Relaxed structures from a DFT study of the aqueous equilibrium H2CO3 ⇌ HCO3⁻ + H⁺; ligand, in any protonation state: carbonate

They can include metastable forms and fragments. Learned potentials proposed many of the starting structures.

A dissolved species (1 C, 2 H and 3 O atoms, singlet), relaxed in B3LYP-D4 in a continuum of water:
6
pbc="F F F"
O 0.551 -1 -0.538
C -0.121 0.009 0.006
O -1.332 0.094 0.066
O 0.736 0.909 0.475
H -0.078 -1.66 -0.882
H 0.243 1.649 0.874

A dissolved species (1 C, 2 H and 3 O atoms, singlet), relaxed in B3LYP-D4 in a continuum of water:
6
pbc="F F F"
O -0.552 -0.254 1.454
C -0.023 -0.084 0.375
O 1.284 -0.243 0.2
O -0.654 0.272 -0.743
H 1.552 -0.065 -0.72
H -1.607 0.375 -0.566

A dissolved species with 12 outer waters (1 C, 26 H and 15 O atoms, singlet), relaxed in B3LYP-D4 in a continuum of water:
42
pbc="F F F"
O 0.961 -1.119 1.771
C 0.929 -1.542 0.608
O 2.016 -1.968 0.008
O -0.157 -1.612 -0.12
H 1.874 -2.051 -1.008
H -0.982 -1.187 0.314
O -1.566 1.57 4.114
H -0.927 1.651 3.356
H -2.034 2.418 4.142
O 3.407 0.056 2.311
H 4.11 -0.611 2.29
H 2.571 -0.452 2.192
O -3.067 -0.516 3.202
H -4.008 -0.331 3.336
H -2.589 0.265 3.585
O 2.527 0.76 -2.353
H 3.077 1.205 -3.015
H 2.883 1.043 -1.47
O -2.334 -0.508 0.601
H -2.141 0.429 0.351
H -2.632 -0.506 1.549
O 1.763 -1.886 -2.544
H 2.091 -0.957 -2.593
H 0.808 -1.822 -2.778
O -0.219 1.174 -2.55
H 0.76 1.094 -2.471
H -0.514 0.27 -2.807
O 0.173 1.622 2.023
H -0.354 1.783 1.207
H 0.432 0.681 1.96
O -0.923 -1.45 -3.208
H -1.197 -1.593 -4.126
H -1.708 -1.691 -2.651
O -1.397 1.901 -0.251
H -0.955 1.665 -1.115
H -1.915 2.702 -0.42
O 3.408 1.639 0.061
H 3.449 1.051 0.856
H 4.283 2.051 0.005
O -3.063 -2.024 -1.597
H -2.939 -1.473 -0.79
H -3.904 -1.731 -1.979

A dissolved species with 12 outer waters (1 C, 26 H and 15 O atoms, singlet), relaxed in B3LYP-D4 in a continuum of water:
42
pbc="F F F"
O 1.461 -2.098 0.212
C 1.891 -1.309 -0.633
O 3.08 -0.755 -0.5
O 1.249 -0.949 -1.72
H 3.257 -0.045 -1.218
H 0.274 -1.267 -1.751
O -1.312 -2.427 0.687
H -1.476 -1.673 1.303
H -0.338 -2.429 0.577
O 1.07 2.931 0.708
H 1.188 2.819 -0.261
H 1.681 2.273 1.123
O -2.058 -3.237 -3.779
H -2.951 -3.585 -3.624
H -1.493 -4.026 -3.811
O 1.129 2.464 -2.063
H 1.029 3.25 -2.621
H 0.244 2.006 -2.079
O -1.252 -1.476 -1.836
H -1.556 -2.13 -2.512
H -1.46 -1.855 -0.942
O 3.504 1.15 -2.182
H 3.666 0.839 -3.085
H 2.635 1.628 -2.22
O 2.743 1.071 1.872
H 2.144 0.413 2.307
H 3.094 0.575 1.112
O 1.12 -0.939 2.825
H 0.174 -0.671 2.729
H 1.297 -1.462 2.019
O -1.458 2.023 0.844
H -0.534 2.4 0.868
H -2.046 2.751 1.097
O -1.515 -0.257 2.373
H -1.555 0.594 1.874
H -2.149 -0.18 3.122
O -1.332 1.334 -1.862
H -1.363 0.354 -1.899
H -1.483 1.557 -0.915
O -3.26 -0.158 4.527
H -4.192 -0.136 4.259
H -3.148 0.635 5.075

A dissolved species with 12 outer waters (1 C, 26 H and 15 O atoms, singlet), relaxed in B3LYP-D4 in a continuum of water:
42
pbc="F F F"
O -1.257 -2.135 -2.193
C -1.081 -0.989 -2.611
O -0.219 -0.758 -3.584
O -1.696 0.081 -2.166
H -0.144 0.234 -3.818
H -2.365 -0.112 -1.4
O 1.471 2.302 -1.852
H 0.959 2.231 -1.004
H 2.045 3.077 -1.757
O -2.438 -2.814 0.164
H -2.996 -3.601 0.076
H -2.063 -2.644 -0.736
O 2.239 -0.022 2.833
H 2.009 -0.273 1.899
H 3.165 -0.28 2.954
O 2.371 -0.349 -2.062
H 1.725 -0.711 -2.693
H 2.16 0.613 -2.038
O -3.362 -0.245 -0.265
H -3.055 0.385 0.438
H -3.186 -1.149 0.08
O 0.367 -1.823 3.867
H 1.079 -1.189 3.615
H 0.769 -2.402 4.531
O 0.08 -2.981 1.337
H -0.859 -2.975 1.047
H 0.086 -2.653 2.266
O 0.163 1.733 -4.155
H -0.65 2.253 -4.244
H 0.6 2.06 -3.327
O 1.217 -0.681 0.427
H 0.798 -1.559 0.613
H 1.655 -0.72 -0.456
O -2.384 1.536 1.543
H -2.846 2.387 1.505
H -1.488 1.707 1.155
O 0.12 1.813 0.474
H 0.415 0.867 0.473
H 0.64 2.22 1.208
O 1.613 2.658 2.645
H 1.94 1.738 2.795
H 2.402 3.172 2.417

A dissolved species (1 C, 1 H and 3 O atoms, charge -1, singlet), relaxed in B3LYP-D4 in a continuum of water:
5
pbc="F F F"
O 1.363 0.798 -0.289
C 0.43 -0.008 -0.082
O 0.472 -1.261 -0.046
O -0.805 0.586 0.133
H -1.461 -0.115 0.284

A dissolved species with 12 outer waters (1 C, 25 H and 15 O atoms, charge -1, singlet), relaxed in B3LYP-D4 in a continuum of water:
41
pbc="F F F"
O 0.761 0.404 -1.136
C 0.104 -0.023 -0.146
O 0.265 -1.145 0.401
O -0.839 0.812 0.335
H -1.345 0.441 1.132
O 1.256 -3.237 -1.068
H 0.963 -2.428 -0.58
H 2.184 -3.055 -1.343
O -0.279 3.544 0.468
H 0.199 3.611 -0.385
H -0.453 2.579 0.528
O 3.858 -2.572 -1.864
H 3.947 -2.67 -2.824
H 3.785 -1.594 -1.71
O -2.891 4.308 0.691
H -3.286 4.351 -0.193
H -1.937 4.087 0.536
O 3.463 0.023 -1.207
H 2.478 0.086 -1.157
H 3.72 0.831 -1.705
O 1.121 2.944 -1.935
H 0.592 3.106 -2.731
H 0.901 2.012 -1.659
O 0.453 -5.116 0.719
H 1.211 -5.483 1.199
H 0.846 -4.497 0.049
O -3.365 -2.376 2.243
H -3.784 -2.565 1.39
H -2.443 -2.737 2.165
O 3.812 2.507 -2.486
H 2.858 2.733 -2.362
H 3.934 2.456 -3.446
O -4.033 2.304 2.201
H -4.856 2.054 1.754
H -3.64 3.012 1.632
O -0.747 -3.017 2.14
H -0.372 -3.818 1.706
H -0.427 -2.271 1.583
O -2.283 0.177 2.397
H -2.959 0.896 2.341
H -2.773 -0.676 2.327

A dissolved species with 12 outer waters (1 C, 25 H and 15 O atoms, charge -1, singlet), relaxed in B3LYP-D4 in a continuum of water:
41
pbc="F F F"
O -0.697 1.203 -1.875
C -1.087 0.111 -1.394
O -0.421 -0.971 -1.399
O -2.308 0.11 -0.825
H -2.581 -0.802 -0.484
O 0.297 -1.854 1.133
H -0.008 -1.595 0.234
H 1.276 -1.9 1.056
O 2.995 -1.527 0.577
H 3.761 -2.119 0.629
H 2.829 -1.37 -0.39
O 0.255 0.653 2.392
H 1.081 0.987 1.965
H 0.18 -0.257 2.025
O 2.634 1.248 1.088
H 2.9 0.309 1.002
H 2.374 1.51 0.172
O 1.889 2.051 -1.462
H 0.977 1.716 -1.635
H 1.755 3.001 -1.237
O -2.07 1.828 1.54
H -1.217 1.447 1.868
H -2.319 1.232 0.808
O -1.915 -2.749 2.435
H -1.027 -2.533 2.062
H -1.886 -3.697 2.629
O -1.348 3.545 -0.559
H -1.179 2.754 -1.125
H -1.593 3.128 0.298
O 1.157 4.623 -0.653
H 1.483 4.789 0.244
H 0.228 4.295 -0.533
O -1.586 -3.405 -1.896
H -1.105 -2.553 -1.761
H -0.981 -4.089 -1.571
O 2.256 -0.859 -1.948
H 1.275 -0.884 -1.811
H 2.464 0.091 -1.955
O -3.196 -2.216 0.036
H -2.739 -2.817 -0.594
H -2.803 -2.431 0.916

A dissolved species with 12 outer waters (1 C, 25 H and 15 O atoms, charge -1, singlet), relaxed in B3LYP-D4 in a continuum of water:
41
pbc="F F F"
O 0.97 0.092 1.355
C 0.026 -0.73 1.575
O -0.161 -1.794 0.929
O -0.807 -0.394 2.57
H -1.624 -0.985 2.594
O -3.926 -0.638 0.245
H -3.744 -1.234 -0.497
H -3.362 0.163 0.076
O 2.648 -1.751 -2.391
H 2.841 -1.008 -3.009
H 2.915 -1.42 -1.501
O -1.573 -3.973 1.725
H -1.027 -3.21 1.406
H -1.882 -4.417 0.921
O -1.966 2.901 2.22
H -0.984 2.83 2.333
H -2.144 3.852 2.157
O 3.218 -0.878 0.172
H 3.863 -0.157 0.231
H 2.391 -0.518 0.583
O 1.907 2.426 -2.751
H 1.27 1.974 -2.138
H 2.538 2.876 -2.169
O -2.461 1.607 -0.179
H -2.301 2.078 0.674
H -1.563 1.448 -0.55
O 3.086 0.372 -4.13
H 2.707 1.148 -3.644
H 4.027 0.577 -4.238
O 0.733 2.529 2.496
H 1.251 3.13 1.94
H 0.853 1.63 2.088
O -0.046 -1.532 -1.834
H 0.898 -1.673 -2.092
H -0.065 -1.719 -0.867
O 0.128 1.115 -1.15
H 0.025 0.205 -1.531
H 0.538 0.93 -0.279
O -3.054 -1.78 2.583
H -3.422 -1.403 1.745
H -2.726 -2.672 2.329
